Relaxed surfaces of BaMnS2 (Pnma)

Miller indices refer to the conventional cell with roughly a = 7.2 Å, b = 4.2 Å, c = 14.0 Å. A slab's termination, or an adsorbate's site, needn't be the most stable one. Unless it was free, the lattice is the bulk crystal's, which may come from another functional.

A (013) slab (32 Ba, 32 Mn and 64 S atoms), relaxed in r2SCAN+rVV10:
128
Lattice="6.9597 0 0 -0.0002 37.2331 0 0 0 27.1171" pbc="T T F"
Mn 1.862 2.122 8.441
Mn 1.616 11.428 8.439
Mn 1.861 20.738 8.441
Mn 1.616 30.045 8.439
S 1.713 4.383 8.601
S 1.766 13.69 8.598
S 1.713 22.999 8.601
S 1.766 32.306 8.598
Ba 1.416 7.423 8.669
Ba 2.063 16.731 8.669
Ba 1.416 26.04 8.669
Ba 2.063 35.348 8.669
S 3.689 0.847 8.787
S 6.749 10.154 8.788
S 3.689 19.463 8.786
S 6.749 28.771 8.788
S 0.2 0.673 8.954
S 3.278 9.982 8.953
S 0.2 19.29 8.954
S 3.279 28.598 8.953
Ba 5.421 3.465 9.28
S 5.352 6.629 9.335
Ba 5.017 12.773 9.281
S 5.084 15.939 9.336
Ba 5.421 22.081 9.281
S 5.353 25.246 9.335
Ba 5.017 31.39 9.281
S 5.084 34.555 9.336
Mn 5.112 8.892 9.921
Mn 5.325 18.202 9.921
Mn 5.112 27.509 9.921
Mn 5.325 36.819 9.921
Mn 1.839 4.673 10.982
Mn 1.641 13.981 10.978
Mn 1.839 23.289 10.982
Mn 1.642 32.597 10.978
Ba 1.922 0.785 11.706
S 1.755 6.941 11.739
Ba 1.558 10.094 11.705
S 1.724 16.248 11.737
Ba 1.921 19.402 11.706
S 1.755 25.557 11.739
Ba 1.558 28.711 11.705
S 1.724 34.864 11.737
S 3.625 3.512 11.927
S 6.815 12.821 11.926
S 3.625 22.129 11.927
S 6.815 31.437 11.926
S 0.136 3.43 12.005
S 3.343 12.738 12.005
S 0.136 22.046 12.005
S 3.343 31.354 12.004
S 5.201 0.043 12.307
S 5.237 9.349 12.306
S 5.201 18.659 12.307
S 5.237 27.966 12.306
Ba 5.378 6.15 12.403
Ba 5.061 15.458 12.402
Ba 5.378 24.766 12.403
Ba 5.062 34.074 12.402
Mn 5.316 2.311 13.019
Mn 5.123 11.618 13.017
Mn 5.316 20.927 13.019
Mn 5.123 30.235 13.017
Mn 1.836 7.365 14.1
Mn 1.643 16.673 14.098
Mn 1.836 25.982 14.1
Mn 1.643 35.289 14.098
Ba 1.898 3.526 14.715
Ba 1.582 12.834 14.714
Ba 1.898 22.142 14.715
Ba 1.582 31.451 14.714
S 1.759 0.324 14.81
S 1.723 9.634 14.811
S 1.758 18.941 14.81
S 1.723 28.251 14.811
S 3.616 6.246 15.113
S 6.824 15.554 15.112
S 3.616 24.863 15.113
S 6.824 34.17 15.112
S 0.145 6.163 15.191
S 3.334 15.471 15.19
S 0.144 24.779 15.191
S 3.334 34.088 15.19
S 5.236 2.736 15.38
Ba 5.402 8.889 15.412
S 5.205 12.043 15.378
Ba 5.038 18.198 15.411
S 5.236 21.353 15.38
Ba 5.401 27.506 15.412
S 5.205 30.66 15.378
Ba 5.038 36.815 15.411
Mn 5.318 5.003 16.139
Mn 5.121 14.311 16.135
Mn 5.318 23.619 16.139
Mn 5.121 32.928 16.135
Mn 1.634 0.781 17.196
Mn 1.848 10.091 17.196
Mn 1.634 19.398 17.196
Mn 1.848 28.708 17.196
S 1.875 3.045 17.781
Ba 1.943 6.211 17.836
S 1.607 12.355 17.782
Ba 1.538 15.519 17.837
S 1.875 21.662 17.781
Ba 1.942 24.827 17.837
S 1.607 30.971 17.782
Ba 1.538 34.135 17.836
S 3.681 9.002 18.164
S 6.759 18.31 18.163
S 3.681 27.618 18.164
S 6.759 36.927 18.163
S 0.211 8.829 18.329
S 3.271 18.137 18.331
S 0.21 27.446 18.329
S 3.271 36.753 18.331
Ba 4.897 2.252 18.448
Ba 5.544 11.56 18.448
Ba 4.896 20.869 18.448
Ba 5.544 30.177 18.448
S 5.194 5.294 18.519
S 5.247 14.601 18.516
S 5.194 23.911 18.519
S 5.247 33.218 18.516
Mn 5.344 7.555 18.678
Mn 5.098 16.862 18.676
Mn 5.343 26.172 18.678
Mn 5.098 35.479 18.676

A (101) slab (16 Ba, 16 Mn and 32 S atoms), relaxed in r2SCAN+rVV10:
64
Lattice="8.2047 0 0 0 15.6061 0 0 0 26.8519" pbc="T T F"
Mn 1.028 5.403 8.154
Mn 5.13 5.403 8.154
S 3.078 6.522 8.49
S 7.181 6.522 8.49
Ba 1.025 13.167 8.526
Ba 5.128 13.167 8.526
S 1.026 3.21 8.58
S 5.129 3.21 8.58
S 3.077 10.935 8.711
S 7.179 10.935 8.711
S 3.078 15.398 9.179
S 7.18 15.398 9.179
Mn 1.026 1.087 9.464
Mn 5.128 1.087 9.464
Ba 1.025 8.663 9.695
Ba 5.128 8.663 9.695
Ba 3.077 3.919 10.942
Ba 7.179 3.919 10.942
Mn 3.075 11.501 11.032
Mn 7.178 11.501 11.032
S 1.024 12.623 11.622
S 5.126 12.623 11.622
S 1.026 1.65 11.789
S 5.128 1.65 11.789
S 3.077 9.374 11.985
S 7.179 9.374 11.985
S 1.023 6.109 12.12
S 5.126 6.109 12.12
Ba 3.077 14.935 12.537
Ba 7.179 14.935 12.537
Mn 3.076 7.143 12.787
Mn 7.178 7.143 12.787
Mn 1.027 2.256 14.065
Mn 5.129 2.256 14.065
Ba 1.025 10.07 14.315
Ba 5.128 10.07 14.315
S 3.079 3.289 14.732
S 7.181 3.289 14.732
S 1.026 0.025 14.867
S 5.128 0.025 14.867
S 3.076 7.749 15.063
S 7.179 7.749 15.063
S 3.079 12.382 15.23
S 7.181 12.382 15.23
Mn 1.027 13.504 15.82
Mn 5.129 13.504 15.82
Ba 1.025 5.48 15.909
Ba 5.128 5.48 15.909
Ba 3.077 0.735 17.157
Ba 7.179 0.735 17.157
Mn 3.076 8.311 17.388
Mn 7.179 8.311 17.388
S 1.024 9.606 17.673
S 5.127 9.606 17.673
S 1.026 14.07 18.141
S 5.128 14.07 18.141
S 3.076 6.188 18.272
S 7.178 6.188 18.272
Ba 3.077 11.838 18.326
Ba 7.179 11.838 18.326
S 1.024 2.877 18.362
S 5.126 2.877 18.362
Mn 3.075 3.995 18.697
Mn 7.177 3.995 18.697

A (213) slab (40 Ba, 40 Mn and 80 S atoms), relaxed in r2SCAN+rVV10:
160
Lattice="10.7589 0 0 2.7473 32.1554 0 0 0 26.8545" pbc="T T F"
Ba 1.933 7.72 8.091
Ba 7.998 15.758 8.094
Ba 3.307 23.798 8.091
Ba 9.372 31.836 8.094
S 3.27 5.019 8.244
S 9.341 13.062 8.237
S 4.643 21.097 8.244
S 10.714 29.139 8.237
S 3.943 1.302 8.413
S 10.011 9.343 8.409
S 5.317 17.38 8.413
S 11.385 25.42 8.409
S 9.287 1.216 8.587
S 4.595 9.256 8.582
S 10.661 17.293 8.587
S 5.969 25.334 8.582
Mn 4.79 3.422 8.782
Mn 10.857 11.462 8.779
Mn 6.164 19.5 8.782
Mn 12.23 27.54 8.779
Ba 1.069 2.833 9.477
Mn 9.27 7.461 9.467
Ba 7.137 10.872 9.473
Mn 4.577 15.498 9.47
Ba 2.443 18.91 9.477
Mn 10.644 23.539 9.467
Ba 8.511 26.95 9.473
Mn 5.95 31.576 9.47
S 10.485 5.585 9.764
S 5.795 13.625 9.768
S 11.858 21.663 9.764
S 7.169 29.702 9.768
Ba 4.943 6.632 10.346
Ba 6.317 22.71 10.346
S 6.464 3.748 10.361
S 1.771 11.788 10.359
Ba 11.008 14.668 10.351
S 7.838 19.825 10.361
S 3.144 27.865 10.359
Ba 12.381 30.746 10.351
Mn 8.218 2.073 10.491
Mn 3.527 10.114 10.486
Mn 9.592 18.15 10.491
Mn 4.9 26.191 10.486
S 1.672 0.068 11.031
S 7.74 8.109 11.027
S 3.046 16.146 11.031
S 9.113 24.187 11.027
S 6.989 0.111 11.138
S 2.299 8.152 11.135
S 8.363 16.189 11.138
S 3.672 24.23 11.135
Mn 1.252 6.073 11.521
Mn 7.317 14.111 11.528
Mn 2.626 22.151 11.521
Mn 8.691 30.188 11.528
Ba 4.35 1.644 12.104
S 2.731 4.314 12.131
Ba 10.419 9.685 12.1
S 8.803 12.354 12.133
Ba 5.724 17.722 12.104
S 4.105 20.392 12.131
Ba 11.793 25.763 12.1
S 10.177 28.431 12.133
S 9.745 2.471 12.368
S 5.053 10.512 12.363
S 11.118 18.548 12.368
S 6.427 26.59 12.363
Ba 8.15 5.231 12.568
Ba 3.457 13.268 12.57
Ba 9.524 21.309 12.568
Ba 4.83 29.346 12.57
Mn 0.562 0.782 12.997
Mn 6.628 8.824 12.991
Mn 1.936 16.86 12.997
Mn 8.002 24.902 12.991
S 5.475 6.804 13.424
S 10.856 6.803 13.424
S 6.16 14.84 13.43
S 11.541 14.839 13.43
S 6.848 22.882 13.424
S 12.229 22.881 13.424
S 7.534 30.918 13.43
S 12.915 30.917 13.43
Mn 4.321 4.783 13.858
Mn 10.387 12.819 13.863
Mn 5.695 20.861 13.858
Mn 11.761 28.897 13.863
Ba 7.492 0.335 14.287
Ba 2.8 8.375 14.284
Ba 8.865 16.412 14.287
Ba 4.174 24.453 14.284
S 5.897 3.095 14.487
S 1.203 11.131 14.491
S 7.271 19.173 14.487
S 2.577 27.209 14.491
S 2.152 1.251 14.724
S 8.212 9.29 14.721
S 3.525 17.329 14.724
S 9.586 25.367 14.721
Ba 0.533 3.921 14.751
Ba 6.596 11.958 14.755
Ba 1.907 19.999 14.751
Ba 7.97 28.036 14.755
Mn 9.698 7.533 15.326
Mn 5.005 15.57 15.333
Mn 11.072 23.61 15.326
Mn 6.378 31.648 15.333
S 8.653 5.454 15.716
S 3.958 13.491 15.719
S 10.026 21.532 15.716
S 5.332 29.569 15.719
S 3.211 5.497 15.824
S 9.276 13.534 15.827
S 4.585 21.575 15.824
S 10.65 29.612 15.827
Mn 7.424 3.493 16.364
Mn 2.73 11.53 16.369
Mn 8.797 19.571 16.364
Mn 4.104 27.608 16.369
S 9.178 1.818 16.493
Ba 6.008 6.975 16.504
S 4.486 9.856 16.495
Ba 1.313 15.012 16.509
S 10.552 17.896 16.493
Ba 7.382 23.053 16.504
S 5.86 25.933 16.495
Ba 2.687 31.089 16.509
S 11.221 8.019 17.087
S 6.531 16.058 17.091
S 12.594 24.096 17.087
S 7.905 32.136 17.091
Ba 3.814 2.733 17.378
Mn 1.68 6.145 17.384
Ba 9.879 10.771 17.381
Mn 7.746 14.182 17.388
Ba 5.187 18.811 17.378
Mn 3.054 22.223 17.384
Ba 11.252 26.849 17.381
Mn 9.119 30.26 17.388
Mn 10.852 2.144 18.072
Mn 6.159 10.181 18.075
Mn 12.225 18.221 18.072
Mn 7.533 26.259 18.075
S 6.355 4.35 18.267
S 1.661 12.387 18.273
S 7.729 20.428 18.267
S 3.035 28.465 18.273
S 0.94 4.263 18.441
S 7.004 12.301 18.445
S 2.314 20.341 18.441
S 8.378 28.378 18.445
S 1.613 0.546 18.61
S 7.675 8.582 18.617
S 2.987 16.624 18.61
S 9.049 24.659 18.617
Ba 9.018 5.885 18.76
Ba 4.324 13.923 18.764
Ba 10.391 21.963 18.76
Ba 5.698 30.001 18.764

A (102) slab (24 Ba, 24 Mn and 48 S atoms), relaxed in r2SCAN+rVV10:
96
Lattice="8.2047 0 0 0.0001 19.7196 0 0 0 30.6058" pbc="T T F"
S 1.026 4.865 7.891
S 5.129 4.865 7.891
Ba 3.078 2.493 8.436
Ba 7.18 2.493 8.436
Ba 3.077 7.125 8.379
Ba 7.179 7.125 8.379
S 3.079 19.31 9.454
S 7.181 19.31 9.454
S 1.024 9.063 9.634
S 5.126 9.063 9.634
S 3.075 12.516 10.107
S 7.178 12.516 10.107
Mn 1.027 4.83 10.313
Mn 5.13 4.83 10.313
Mn 3.076 10.228 10.32
Mn 7.178 10.228 10.32
Mn 3.075 14.747 10.36
Mn 7.178 14.747 10.36
Mn 1.028 0.051 10.497
Mn 5.13 0.051 10.497
S 1.027 2.527 10.665
S 5.129 2.527 10.665
S 3.079 5.741 11.146
S 7.181 5.741 11.146
S 1.024 15.602 11.167
S 5.126 15.602 11.167
Ba 1.025 12.501 12.59
Ba 5.127 12.501 12.59
Ba 1.025 7.658 12.732
Ba 5.128 7.658 12.732
S 3.076 10.077 12.716
S 7.179 10.077 12.716
S 1.026 19.572 12.88
S 5.129 19.572 12.88
Ba 3.077 2.284 13.047
Ba 7.18 2.284 13.047
Ba 3.077 17.169 13.033
Ba 7.18 17.169 13.033
S 3.079 14.078 14.529
S 7.181 14.078 14.529
S 1.024 4.212 14.573
S 5.126 4.212 14.573
S 3.076 7.516 15.122
S 7.179 7.516 15.122
Mn 3.076 9.899 15.078
Mn 7.178 9.899 15.078
Mn 1.027 19.519 15.247
Mn 5.129 19.519 15.247
Mn 3.075 5.182 15.359
Mn 7.178 5.182 15.359
Mn 1.027 14.803 15.528
Mn 5.129 14.803 15.528
S 1.026 17.185 15.484
S 5.128 17.185 15.484
S 3.079 0.77 16.032
S 7.181 0.77 16.032
S 1.024 10.624 16.077
S 5.126 10.624 16.077
Ba 1.025 2.698 17.558
Ba 5.127 2.698 17.558
Ba 1.025 7.532 17.573
Ba 5.128 7.532 17.573
S 3.076 5.129 17.726
S 7.179 5.129 17.726
S 1.026 14.624 17.89
S 5.128 14.624 17.89
Ba 3.077 17.043 17.873
Ba 7.18 17.043 17.873
Ba 3.077 12.2 18.016
Ba 7.18 12.2 18.016
S 3.078 9.1 19.439
S 7.181 9.1 19.439
S 1.024 18.96 19.46
S 5.126 18.96 19.46
S 3.076 2.455 19.941
S 7.178 2.455 19.941
Mn 3.075 4.931 20.109
Mn 7.177 4.931 20.109
Mn 1.027 9.954 20.246
Mn 5.129 9.954 20.246
Mn 3.075 0.152 20.293
Mn 7.177 0.152 20.293
Mn 1.026 14.474 20.286
Mn 5.129 14.474 20.286
S 1.027 12.185 20.499
S 5.129 12.185 20.499
S 3.078 15.639 20.972
S 7.181 15.639 20.972
S 1.024 5.391 21.152
S 5.126 5.391 21.152
Ba 1.024 2.489 22.17
Ba 5.127 2.489 22.17
Ba 1.025 17.577 22.227
Ba 5.128 17.577 22.227
S 3.076 0.117 22.715
S 7.178 0.117 22.715
